Relaxed structures: La2GaAl2Ge

In La2GaAl2Ge, every Ge atom was replaced by Sn, Sb or Pb. Each began in the structure of La2GaAl2Ge, and the atoms and the lattice relaxed within its symmetry.

La2GaAl2Ge (P-6m2), relaxed in PBEsol (VASP):
{"group": "P-6m2", "cell": {"a": 4.305, "c": 8.694}, "sites": [["Al", "1c", "1/3", "2/3", 0], ["Al", "1d", "1/3", "2/3", 0.5], ["Ga", "1a", 0, 0, 0], ["Ge", "1b", 0, 0, 0.5], ["La", "2i", "2/3", "1/3", 0.2501]]}

La2GaAl2Ge (P-6m2), relaxed in TM (VASP):
{"group": "P-6m2", "cell": {"a": 4.309, "c": 8.71}, "sites": [["Al", "1c", "1/3", "2/3", 0], ["Al", "1d", "1/3", "2/3", 0.5], ["Ga", "1a", 0, 0, 0], ["Ge", "1b", 0, 0, 0.5], ["La", "2i", "2/3", "1/3", 0.2501]]}

La2GaAl2Sn (P-6m2), relaxed in PBEsol (VASP):
{"group": "P-6m2", "cell": {"a": 4.448, "c": 8.685}, "sites": [["Al", "1c", "1/3", "2/3", 0], ["Al", "1d", "1/3", "2/3", 0.5], ["Ga", "1a", 0, 0, 0], ["La", "2i", "2/3", "1/3", 0.2438], ["Sn", "1b", 0, 0, 0.5]]}

La2GaAl2Sn (P-6m2), relaxed in TM (VASP):
{"group": "P-6m2", "cell": {"a": 4.454, "c": 8.709}, "sites": [["Al", "1c", "1/3", "2/3", 0], ["Al", "1d", "1/3", "2/3", 0.5], ["Ga", "1a", 0, 0, 0], ["La", "2i", "2/3", "1/3", 0.2438], ["Sn", "1b", 0, 0, 0.5]]}

La2GaAl2Sb (P-6m2), relaxed in PBEsol (VASP):
{"group": "P-6m2", "cell": {"a": 4.494, "c": 8.426}, "sites": [["Al", "1c", "1/3", "2/3", 0], ["Al", "1d", "1/3", "2/3", 0.5], ["Ga", "1a", 0, 0, 0], ["La", "2i", "2/3", "1/3", 0.2477], ["Sb", "1b", 0, 0, 0.5]]}

La2GaAl2Sb (P-6m2), relaxed in TM (VASP):
{"group": "P-6m2", "cell": {"a": 4.49, "c": 8.45}, "sites": [["Al", "1c", "1/3", "2/3", 0], ["Al", "1d", "1/3", "2/3", 0.5], ["Ga", "1a", 0, 0, 0], ["La", "2i", "2/3", "1/3", 0.2478], ["Sb", "1b", 0, 0, 0.5]]}

La2GaAl2Pb (P-6m2), unstable to distortion according to a learned potential, relaxed in PBEsol (VASP):
{"group": "P-6m2", "cell": {"a": 4.487, "c": 8.702}, "sites": [["Al", "1c", "1/3", "2/3", 0], ["Al", "1d", "1/3", "2/3", 0.5], ["Ga", "1a", 0, 0, 0], ["La", "2i", "2/3", "1/3", 0.241], ["Pb", "1b", 0, 0, 0.5]]}

La2GaAl2Pb (P-6m2), held on the lattice of La2GaAl2Ge, relaxed in r2SCAN (VASP):
{"group": "P-6m2", "cell": {"a": 4.316, "c": 8.951}, "sites": [["Al", "1c", "1/3", "2/3", 0], ["Al", "1d", "1/3", "2/3", 0.5], ["Ga", "1a", 0, 0, 0], ["La", "2i", "2/3", "1/3", 0.2395], ["Pb", "1b", 0, 0, 0.5]]}

La2GaAl2Pb (P-6m2), held on the lattice of La2GaAl2Ge, relaxed in PBEsol (VASP):
{"group": "P-6m2", "cell": {"a": 4.305, "c": 8.694}, "sites": [["Al", "1c", "1/3", "2/3", 0], ["Al", "1d", "1/3", "2/3", 0.5], ["Ga", "1a", 0, 0, 0], ["La", "2i", "2/3", "1/3", 0.2405], ["Pb", "1b", 0, 0, 0.5]]}

La2GaAl2Pb (P-6m2), held on the lattice of La2GaAl2Ge, relaxed in TM (VASP):
{"group": "P-6m2", "cell": {"a": 4.309, "c": 8.703}, "sites": [["Al", "1c", "1/3", "2/3", 0], ["Al", "1d", "1/3", "2/3", 0.5], ["Ga", "1a", 0, 0, 0], ["La", "2i", "2/3", "1/3", 0.2404], ["Pb", "1b", 0, 0, 0.5]]}
